Relaxed structures: R-3c CaCO3(0001) on Pnma Ca2Si(100)

2 cells of CaCO3(0001) on 1 of Ca2Si(100), with [11-20] along [010]; the film is strained by +3.8% and −3.9% in the plane and +0.1% along its normal. The learned potential PET-MAD placed the film on the substrate, for up to three pairs of terminations. DFT then relaxed up to 6 Å on each side of the interface, with the rest of the substrate held and the rest of the film rigid, and the same atoms of each slab alone.

The interface (14 C, 38 Ca, 42 O and 12 Si atoms), relaxed in r2SCAN+rVV10:
106
Lattice="4.809 0 0 0 8.9982 0 0 0 56" pbc="T T F"
Ca 1.2 7.293 7.337
Ca 1.195 3.648 7.81
Si 3.605 5.552 8.453
Si 1.201 0.95 8.868
Ca 3.607 8.471 9.506
Ca 3.609 2.896 10.392
Ca 1.206 6.114 10.754
Ca 1.202 0.677 11.833
Si 1.202 3.563 12.539
Si 3.607 8.062 12.492
Ca 3.607 5.175 13.241
Ca 3.607 1.607 14.268
Ca 1.202 7.391 14.559
Ca 1.202 3.823 15.585
Si 1.202 0.936 16.334
Si 3.607 5.436 16.287
Ca 3.607 8.322 17.036
Ca 3.607 2.892 18.062
Ca 1.202 6.106 18.353
Ca 1.202 0.676 19.38
Si 1.202 3.563 20.129
Si 3.607 8.062 20.082
Ca 3.607 5.175 20.831
Ca 3.607 1.607 21.857
Ca 1.202 7.391 22.148
Ca 1.202 3.823 23.175
Si 1.205 0.919 23.844
Si 3.607 5.436 23.877
Ca 3.61 8.306 24.578
Ca 3.61 2.992 25.657
Ca 1.194 6.065 26.001
Ca 1.223 0.693 26.797
Si 1.204 3.524 27.653
Si 3.611 8.097 27.698
Ca 3.561 5.227 28.748
Ca 3.769 1.983 29.294
Ca 1.102 7.74 29.732
O 0.284 5.61 30.668
O 2.496 0.822 30.918
C 0.986 4.511 30.859
O 2.267 4.598 30.875
O 4.594 0.153 31.135
O 0.364 3.418 31.102
C 3.338 8.864 31.137
O 2.914 7.674 31.277
Ca 1.02 1.606 32.483
Ca 3.495 5.82 32.452
O 3.89 1.865 33.751
O 1.617 6.41 33.754
C 0.958 7.521 33.823
C 3.357 3.032 33.854
O 2.079 3.14 33.858
O 4.076 4.091 33.924
O 4.483 7.472 33.853
O 1.552 8.662 33.873
Ca 3.437 0.08 35.219
Ca 1.042 4.655 35.272
C 1.07 1.678 36.644
O 2.35 1.663 36.637
O 0.44 2.806 36.631
C 3.474 6.177 36.644
O 4.755 6.162 36.637
O 2.845 7.305 36.631
O 0.454 0.552 36.65
O 2.859 5.051 36.65
Ca 3.443 3.173 38.038
Ca 1.038 7.672 38.038
O 2.135 0.189 39.426
C 3.416 0.172 39.443
O 4.03 1.299 39.433
C 1.011 4.671 39.443
O 4.54 4.688 39.426
O 1.625 5.798 39.433
O 1.643 3.544 39.455
O 4.048 8.043 39.455
Ca 1.044 1.671 40.837
Ca 3.448 6.17 40.837
O 2.859 2.052 42.248
C 3.474 3.178 42.241
O 4.755 3.162 42.235
O 2.845 4.306 42.229
O 0.454 6.551 42.248
C 1.07 7.677 42.241
O 2.35 7.661 42.235
O 0.44 8.805 42.229
Ca 3.443 0.173 43.636
Ca 1.038 4.673 43.636
O 1.693 2.837 44.924
O 1.618 0.606 44.968
C 1.02 1.753 44.952
O 4.549 1.776 44.954
O 3.935 5.183 44.952
O 1.986 6.235 45.121
C 3.272 6.261 45.111
O 3.857 7.407 45.282
Ca 3.474 3.255 46.439
Ca 1.018 7.949 46.445
O 0.603 3.995 47.437
O 3.103 1.497 47.718
C 1.306 4.948 47.811
O 2.603 4.856 47.854
C 3.259 0.298 48.004
O 4.411 8.704 48.013
O 0.81 6.107 48.181
O 2.25 8.521 48.301
Ca 3.484 6.71 48.719

The strained slab of R-3c CaCO3(0001) alone (14 C, 14 Ca and 42 O atoms), relaxed in r2SCAN+rVV10:
70
Lattice="4.809 0 0 0 8.9982 0 0 0 32" pbc="T T F"
O 2.145 0.782 7.027
O 3.216 7.826 7.044
Ca 0.83 7.942 7.081
C 3.226 0.141 7.201
O 0.77 5.839 7.443
O 4.318 0.707 7.485
O 4.639 3.838 7.559
C 0.88 4.539 7.564
O 2.027 4.035 7.773
Ca 0.987 2.045 8.631
Ca 3.389 5.717 8.602
O 1.622 8.672 9.793
O 4.548 7.477 9.895
C 1.026 7.533 9.963
O 1.713 6.458 10.141
O 4.061 1.956 10.181
C 3.388 3.042 10.293
O 3.977 4.19 10.279
O 2.114 2.984 10.401
Ca 3.407 0.081 11.428
Ca 1.036 4.658 11.576
O 0.443 0.551 12.926
C 1.059 1.677 12.919
O 2.339 1.661 12.913
O 0.43 2.804 12.906
O 2.848 5.05 12.926
C 3.463 6.176 12.919
O 4.744 6.16 12.913
O 2.834 7.303 12.906
Ca 3.432 3.171 14.314
Ca 1.027 7.67 14.314
O 2.125 0.188 15.701
C 3.405 0.17 15.718
O 4.019 1.297 15.708
O 1.633 3.542 15.73
C 1 4.669 15.718
O 4.529 4.687 15.701
O 1.614 5.796 15.708
O 4.037 8.041 15.73
Ca 1.033 1.669 17.113
Ca 3.438 6.168 17.113
O 2.848 2.05 18.523
C 3.463 3.176 18.517
O 4.744 3.16 18.51
O 2.834 4.304 18.504
O 0.443 6.55 18.523
C 1.059 7.675 18.517
O 2.339 7.66 18.51
O 0.43 8.803 18.504
Ca 3.432 0.172 19.912
Ca 1.027 4.671 19.912
O 1.607 0.605 21.243
C 1.01 1.752 21.227
O 4.538 1.774 21.229
O 1.682 2.835 21.199
O 3.924 5.181 21.227
O 1.975 6.233 21.397
C 3.261 6.259 21.386
O 3.847 7.405 21.558
Ca 3.464 3.253 22.714
Ca 1.007 7.948 22.721
O 0.592 3.994 23.713
O 3.092 1.496 23.994
C 1.295 4.946 24.087
O 2.592 4.854 24.13
C 3.248 0.297 24.279
O 4.4 8.702 24.289
O 0.8 6.105 24.457
O 2.239 8.519 24.576
Ca 3.473 6.709 24.995

The interface (14 C, 38 Ca, 42 O and 12 Si atoms), relaxed in r2SCAN+rVV10:
106
Lattice="4.809 0 0 0 8.9982 0 0 0 57.6" pbc="T T F"
Ca 1.2 7.293 7.191
Ca 1.195 3.648 7.664
Si 3.605 5.552 8.307
Si 1.201 0.95 8.722
Ca 3.607 8.471 9.36
Ca 3.609 2.896 10.246
Ca 1.206 6.114 10.608
Ca 1.202 0.677 11.686
Si 3.607 8.062 12.346
Si 1.202 3.563 12.393
Ca 3.607 5.175 13.095
Ca 3.607 1.607 14.121
Ca 1.202 7.391 14.412
Ca 1.202 3.823 15.439
Si 3.607 5.436 16.141
Si 1.202 0.936 16.188
Ca 3.607 8.322 16.89
Ca 3.607 2.892 17.916
Ca 1.202 6.106 18.207
Ca 1.202 0.676 19.234
Si 3.607 8.062 19.936
Si 1.202 3.563 19.983
Ca 3.607 5.175 20.685
Ca 3.607 1.607 21.711
Ca 1.202 7.391 22.002
Ca 1.202 3.823 23.029
Si 3.607 5.436 23.73
Si 1.208 0.944 23.762
Ca 3.613 8.303 24.477
Ca 3.61 2.872 25.5
Ca 1.196 6.077 25.854
Ca 1.221 0.54 26.814
Si 3.631 8.029 27.461
Si 1.188 3.481 27.633
Ca 3.591 5.264 28.296
Ca 3.647 1.661 29.046
O 2.165 1.232 30.779
O 0.075 1.954 30.969
C 1.342 2.175 31.093
O 1.747 3.277 31.587
Ca 1.593 8.331 31.888
Ca 4.017 3.673 32.254
O 0.953 6.476 33.129
O 3.453 8.625 33.247
O 0.596 0.654 33.498
C 4.119 0.71 33.47
O 2.797 5.263 33.459
C 1.517 5.365 33.481
O 3.54 1.839 33.671
O 0.778 4.395 33.871
Ca 4.045 6.775 34.782
Ca 1.553 2.343 34.872
O 2.082 7.222 36.025
O 2.153 0.464 36.23
O 0.204 8.392 36.2
C 1.49 8.364 36.154
O 4.628 2.84 36.331
O 2.633 3.811 36.3
C 3.913 3.908 36.34
O 4.447 5.078 36.4
Ca 3.991 0.97 37.629
Ca 1.586 5.469 37.629
O 0.997 1.352 39.04
C 1.612 2.477 39.033
O 2.893 2.462 39.027
O 0.983 3.605 39.02
O 3.401 5.851 39.04
O 0.488 6.961 39.027
C 4.017 6.976 39.033
O 3.388 8.104 39.02
Ca 3.985 3.972 40.428
Ca 1.581 8.471 40.428
O 2.678 0.989 41.815
C 3.958 0.971 41.832
O 4.572 2.098 41.822
O 2.186 4.343 41.844
O 0.274 5.488 41.815
C 1.554 5.47 41.832
O 2.168 6.597 41.822
O 4.59 8.842 41.844
Ca 1.586 2.47 43.227
Ca 3.991 6.969 43.227
O 0.983 0.606 44.618
O 3.401 2.851 44.638
O 0.488 3.961 44.624
C 4.017 3.977 44.631
O 3.388 5.105 44.618
O 0.997 7.35 44.638
C 1.612 8.476 44.631
O 2.893 8.46 44.624
Ca 3.994 0.924 45.994
Ca 1.557 5.615 46.124
O 0.292 2.641 47.047
O 2.205 1.546 47.309
C 1.546 2.644 47.286
O 4.725 8.102 47.431
O 2.121 3.776 47.525
C 3.991 7.061 47.611
O 2.711 7.158 47.641
O 4.552 5.889 47.729
Ca 4.074 3.736 48.74
Ca 1.551 0.02 48.989
O 0.259 1.799 49.691
C 3.881 1.338 49.933
O 3.693 0.066 49.977
O 2.916 2.171 50.022

The strained slab of R-3c CaCO3(0001) alone (14 C, 14 Ca and 42 O atoms), relaxed in r2SCAN+rVV10:
70
Lattice="4.809 0 0 0 8.9982 0 0 0 33.6" pbc="T T F"
O 2.545 1.276 7.281
C 1.496 2.011 7.319
O 1.58 3.293 7.284
O 0.35 1.438 7.5
Ca 3.848 3.239 8.207
Ca 1.425 8.567 8.482
O 0.935 6.398 9.386
O 2.738 5.078 9.539
C 1.461 5.218 9.573
O 3.4 8.532 9.649
O 0.695 4.215 9.83
C 3.958 0.66 9.945
O 3.29 1.755 9.971
O 0.407 0.669 10.18
Ca 3.947 6.627 11.015
Ca 1.477 2.405 11.25
O 2.078 7.173 12.358
C 1.413 8.276 12.516
O 2.014 0.418 12.599
O 4.478 2.739 12.631
O 2.575 3.875 12.611
C 3.858 3.862 12.613
O 4.498 4.974 12.589
O 0.132 8.214 12.594
Ca 3.904 0.911 13.96
Ca 1.5 5.41 13.96
O 0.91 1.292 15.371
C 1.525 2.418 15.364
O 2.806 2.402 15.358
O 0.896 3.546 15.351
O 3.314 5.791 15.371
O 0.402 6.901 15.358
C 3.93 6.917 15.364
O 3.301 8.045 15.351
Ca 3.899 3.912 16.759
Ca 1.494 8.412 16.759
O 2.591 0.929 18.146
O 0.187 5.428 18.146
C 3.872 0.911 18.163
O 4.486 2.039 18.153
O 2.099 4.283 18.175
C 1.467 5.41 18.163
O 2.081 6.538 18.153
O 4.504 8.782 18.175
Ca 1.5 2.41 19.558
Ca 3.904 6.91 19.558
O 0.896 0.546 20.949
O 3.301 5.045 20.949
O 3.314 2.792 20.968
O 0.402 3.902 20.955
C 3.93 3.918 20.962
O 0.91 7.291 20.968
C 1.525 8.417 20.962
O 2.806 8.401 20.955
Ca 3.907 0.865 22.325
Ca 1.47 5.556 22.456
O 0.205 2.581 23.378
O 2.118 1.486 23.64
C 1.46 2.585 23.617
O 4.638 8.043 23.762
O 2.034 3.717 23.856
C 3.904 7.002 23.942
O 2.625 7.098 23.972
O 4.466 5.829 24.06
Ca 3.987 3.677 25.071
Ca 1.464 8.959 25.32
O 0.172 1.74 26.022
O 3.606 0.006 26.308
C 3.794 1.278 26.264
O 2.83 2.111 26.353
